Relaxed structures: C2/m HgCdO2(100) on P4/nmm SrHBr(001)

4 cells of HgCdO2(100) on 5 of SrHBr(001), with [021] along [120]; the film is strained by +3.0% and −3.8% in the plane and +0.0% along its normal. The learned potential PET-MAD placed the film on the substrate, for up to three pairs of terminations. DFT then relaxed up to 6 Å on each side of the interface, with the rest of the substrate held and the rest of the film rigid, and the same atoms of each slab alone.

The interface (30 Br, 32 Cd, 30 H, 32 Hg, 64 O and 30 Sr atoms), relaxed in r2SCAN+rVV10:
218
Lattice="4.2132 8.4264 0 -8.4264 4.2132 0 0 0 57.6" pbc="T T F"
Br -6.32 4.216 7.177
Br -2.107 4.216 7.177
Br 2.106 4.216 7.177
Br -2.107 8.429 7.177
Br 2.106 8.429 7.177
Sr -4.212 2.108 8.453
Sr 0.001 2.108 8.453
Sr -4.212 6.322 8.453
Sr 0.001 6.322 8.453
Sr -4.212 10.535 8.453
H 0.002 0.003 9.791
H -2.112 2.108 9.79
H -4.211 4.216 9.791
H 0.002 4.216 9.791
H -6.325 6.321 9.79
H -2.112 6.321 9.79
H 2.101 6.321 9.79
H -4.211 8.429 9.791
H 0.002 8.429 9.791
H -2.112 10.534 9.79
Sr -6.327 4.215 11.14
Sr -2.113 4.215 11.14
Sr 2.1 4.215 11.14
Sr -2.113 8.429 11.14
Sr 2.1 8.429 11.14
Br -4.213 2.107 12.317
Br 0 2.107 12.317
Br -4.213 6.32 12.317
Br 0 6.32 12.317
Br -4.213 10.533 12.317
Br -6.32 4.213 14.513
Br -2.107 4.213 14.513
Br 2.107 4.213 14.513
Br -2.107 8.426 14.513
Br 2.107 8.426 14.513
Sr -4.213 2.107 15.675
Sr 0 2.107 15.675
Sr -4.213 6.32 15.675
Sr 0 6.32 15.675
Sr -4.213 10.533 15.675
H 0 0 17.036
H -2.107 2.107 17.036
H -4.213 4.213 17.036
H 0 4.213 17.036
H -6.32 6.32 17.036
H -2.107 6.32 17.036
H 2.107 6.32 17.036
H -4.213 8.426 17.036
H 0 8.426 17.036
H -2.107 10.533 17.036
Sr -6.32 4.213 18.398
Sr -2.107 4.213 18.398
Sr 2.107 4.213 18.398
Sr -2.107 8.426 18.398
Sr 2.107 8.426 18.398
Br -4.213 2.107 19.56
Br 0 2.107 19.56
Br -4.213 6.32 19.56
Br 0 6.32 19.56
Br -4.213 10.533 19.56
Br -6.32 4.213 21.756
Br -2.107 4.213 21.756
Br 2.107 4.213 21.756
Br -2.107 8.426 21.756
Br 2.107 8.426 21.756
Sr -4.218 2.11 22.935
Sr -0.02 2.141 22.91
Sr -4.164 6.288 22.935
Sr -0.052 6.351 22.943
Sr -4.188 10.496 22.895
H -6.291 6.295 24.173
H 2.102 6.334 24.153
H -4.202 12.624 24.17
H -2.126 2.179 24.283
H -4.179 4.187 24.321
H -0.046 4.268 24.267
H -4.166 8.373 24.288
H -0.044 8.462 24.298
H -2.103 10.464 24.319
H -2.122 6.32 24.43
Sr 2.104 4.213 25.407
Sr 2.134 8.471 25.432
Sr -6.345 4.168 25.479
Sr -2.043 4.255 25.912
Sr -2.185 8.374 25.923
Br 0.098 2.097 26.596
Br 0.22 6.445 26.711
Br -4.369 10.535 26.69
Br -4.455 6.21 26.835
Br -4.171 2.094 26.955
O -1.586 4.476 28.662
O -2.508 7.847 28.651
Hg 0.212 5.044 29.425
Cd -3.243 5.779 29.527
Hg -0.756 8.367 29.459
O -0.442 1.351 29.554
O -3.563 10.896 29.584
Cd -2.266 2.553 29.695
Cd -4.329 8.86 29.689
Hg -5.945 3.113 29.821
Hg -7.022 6.209 29.773
Cd 2.961 7.749 29.852
O -4.104 3.756 30.145
O 2.008 5.654 30.1
O -5.167 6.842 30.123
O 1.03 8.904 30.156
O -2.943 5.856 31.779
O -4.065 8.927 31.946
O -1.98 2.687 31.954
O 3.248 7.874 32.087
Hg -0.18 3.228 32.543
Cd -3.848 3.82 32.465
Cd 2.426 5.81 32.473
Hg -1.191 6.423 32.474
Cd -4.888 6.895 32.461
Cd 1.368 9.054 32.485
Hg -2.296 9.566 32.54
Hg -7.581 4.272 32.578
O 1.621 3.785 33.126
O -5.768 4.885 33.102
O 0.57 6.989 33.137
O -0.512 10.191 33.116
O -3.407 4.003 34.683
O 2.913 6.109 34.683
O -4.461 7.163 34.683
O 1.859 9.269 34.683
Hg -0.547 1.301 35.397
Hg -1.6 4.46 35.397
Cd -5.286 4.989 35.396
Cd 1.034 7.095 35.396
Hg -2.653 7.62 35.397
Cd -6.34 8.148 35.396
Cd -0.02 10.255 35.396
Hg -3.707 10.78 35.397
O 0.207 4.92 36.108
O -7.166 5.974 36.108
O -0.847 8.08 36.108
O -1.9 11.24 36.108
O -3.615 2.178 37.596
O -4.668 5.338 37.596
O 1.651 7.444 37.596
O -5.722 8.498 37.596
Hg -1.808 2.636 38.31
Cd -5.494 3.164 38.309
Cd 0.825 5.27 38.309
Hg -2.861 5.796 38.31
Cd -6.548 6.324 38.309
Hg 3.458 7.902 38.31
Cd -0.228 8.43 38.309
Hg -3.915 8.956 38.31
O -0.001 3.095 39.021
O -7.374 4.149 39.021
O -1.055 6.255 39.021
O -2.108 9.415 39.021
O -4.877 3.513 40.509
O 1.443 5.62 40.509
O -5.93 6.673 40.509
O 0.39 8.78 40.509
Cd 0.617 3.445 41.222
Hg -3.07 3.971 41.223
Cd -6.756 4.499 41.222
Cd -0.436 6.605 41.222
Hg -4.123 7.131 41.223
Hg 2.197 9.237 41.223
Cd -1.489 9.765 41.222
Hg -5.176 10.29 41.223
O -0.209 1.27 41.934
O -1.263 4.43 41.934
O -2.316 7.59 41.934
O -3.369 10.75 41.934
O 1.235 3.795 43.422
O -6.138 4.848 43.422
O 0.182 6.955 43.422
O -0.872 10.114 43.422
Cd 0.409 1.62 44.135
Hg -3.278 2.146 44.136
Cd -0.644 4.78 44.135
Hg -4.331 5.306 44.136
Hg 1.989 7.412 44.136
Cd -1.697 7.94 44.135
Hg -5.384 8.466 44.136
Cd -2.751 11.1 44.135
O -1.471 2.606 44.847
O -2.524 5.765 44.847
O 3.796 7.872 44.847
O -3.577 8.925 44.847
O 0.842 1.716 46.422
O -0.211 4.876 46.422
O -1.265 8.036 46.422
O -2.318 11.195 46.422
Hg -4.744 3.36 46.986
Hg 1.575 5.467 46.986
Hg -5.798 6.52 46.986
Hg 0.522 8.626 46.986
Cd -1.047 2.837 47.076
Cd -2.1 5.997 47.076
Cd -3.154 9.157 47.076
Cd -4.207 12.316 47.076
O -2.963 3.947 47.563
O -4.016 7.107 47.563
O 2.304 9.213 47.563
O -5.07 10.266 47.563
O -0.764 2.926 49.431
O -1.817 6.086 49.431
O -2.87 9.246 49.431
O -3.923 12.406 49.431
Cd -1.674 0.867 49.82
Cd -2.727 4.026 49.82
Cd -3.78 7.186 49.82
Cd -4.834 10.346 49.82
Hg 1.053 3.536 49.94
Hg -6.32 4.589 49.94
Hg 0 6.696 49.94
Hg -1.054 9.856 49.94
O -3.456 2.027 50.402
O -4.509 5.187 50.402
O 1.811 7.294 50.402
O -5.562 8.347 50.402

The strained slab of C2/m HgCdO2(100) alone (32 Cd, 32 Hg and 64 O atoms), relaxed in r2SCAN+rVV10:
128
Lattice="4.2132 8.4264 0 -8.4264 4.2132 0 0 0 34.56" pbc="T T F"
O -0.415 1.403 6.632
O -1.468 4.563 6.632
O -2.521 7.723 6.632
O -3.574 10.883 6.632
Hg -5.98 3.059 7.116
Hg 0.34 5.165 7.117
Hg -7.034 6.219 7.116
Hg -0.714 8.325 7.117
Cd -2.194 2.565 7.225
Cd -3.247 5.725 7.225
Cd 3.073 7.832 7.225
Cd -4.3 8.885 7.226
O -4.154 3.667 7.615
O 2.165 5.774 7.615
O -5.208 6.827 7.615
O 1.112 8.934 7.615
O -1.956 2.648 9.48
O -3.009 5.808 9.48
O 3.311 7.915 9.48
O -4.062 8.968 9.48
Cd -3.867 3.761 9.976
Cd 2.453 5.868 9.976
Cd -4.92 6.921 9.976
Cd 1.399 9.028 9.976
Hg -0.172 3.239 10.063
Hg -7.545 4.293 10.063
Hg -1.226 6.399 10.064
Hg -2.279 9.559 10.064
O 1.621 3.834 10.628
O -5.752 4.887 10.628
O 0.567 6.993 10.628
O -0.486 10.153 10.628
O -3.431 3.999 12.198
O 2.889 6.106 12.198
O -4.484 7.159 12.198
O 1.836 9.266 12.198
Hg -0.57 1.297 12.912
Hg -1.624 4.457 12.912
Cd -5.31 4.985 12.911
Cd 1.01 7.092 12.911
Hg -2.677 7.617 12.912
Cd -6.363 8.145 12.911
Cd -0.043 10.252 12.911
Hg -3.73 10.777 12.912
O 0.183 4.917 13.623
O -7.19 5.97 13.623
O -0.87 8.077 13.623
O -1.924 11.237 13.623
O -3.639 2.174 15.111
O -4.692 5.334 15.111
O 1.628 7.441 15.111
O -5.745 8.494 15.111
Hg -1.832 2.632 15.825
Cd -5.518 3.16 15.824
Cd 0.802 5.267 15.824
Hg -2.885 5.792 15.825
Cd -6.571 6.32 15.824
Hg 3.435 7.899 15.825
Cd -0.252 8.427 15.824
Hg -3.938 8.952 15.825
O -0.025 3.092 16.536
O -7.398 4.145 16.536
O -1.078 6.252 16.536
O -2.132 9.412 16.536
O -4.9 3.509 18.024
O 1.419 5.616 18.024
O -5.954 6.669 18.024
O 0.366 8.776 18.024
Cd 0.594 3.442 18.737
Hg -3.093 3.967 18.738
Cd -6.779 4.495 18.737
Cd -0.46 6.602 18.737
Hg -4.146 7.127 18.738
Hg 2.173 9.234 18.738
Cd -1.513 9.762 18.737
Hg -5.2 10.287 18.738
O -0.233 1.267 19.449
O -1.286 4.427 19.449
O -2.34 7.587 19.449
O -3.393 10.747 19.449
O 1.211 3.791 20.937
O -6.162 4.844 20.937
O 0.158 6.951 20.937
O -0.895 10.111 20.937
Cd 0.386 1.617 21.649
Cd -0.668 4.777 21.649
Cd -1.721 7.937 21.649
Cd -2.774 11.097 21.649
Hg -3.301 2.142 21.65
Hg -4.355 5.302 21.65
Hg 1.965 7.409 21.65
Hg -5.408 8.462 21.65
O -1.495 2.602 22.362
O -2.548 5.762 22.362
O 3.772 7.869 22.362
O -3.601 8.922 22.362
O 0.818 1.712 23.937
O -0.235 4.872 23.937
O -1.288 8.032 23.937
O -2.342 11.192 23.937
Hg -4.768 3.356 24.501
Hg 1.552 5.463 24.501
Hg -5.821 6.516 24.501
Hg 0.498 8.623 24.501
Cd -1.071 2.833 24.591
Cd -2.124 5.993 24.591
Cd -3.178 9.153 24.591
Cd -4.231 12.313 24.591
O -2.986 3.943 25.078
O -4.04 7.103 25.078
O 2.28 9.21 25.078
O -5.093 10.263 25.078
O -0.787 2.923 26.946
O -1.841 6.083 26.946
O -2.894 9.243 26.946
O -3.947 12.403 26.946
Cd -1.698 0.863 27.335
Cd -2.751 4.023 27.335
Cd -3.804 7.183 27.335
Cd -4.857 10.343 27.335
Hg 1.029 3.532 27.455
Hg -6.344 4.585 27.455
Hg -0.024 6.692 27.455
Hg -1.077 9.852 27.455
O -3.479 2.024 27.917
O -4.533 5.184 27.917
O 1.787 7.29 27.917
O -5.586 8.344 27.917
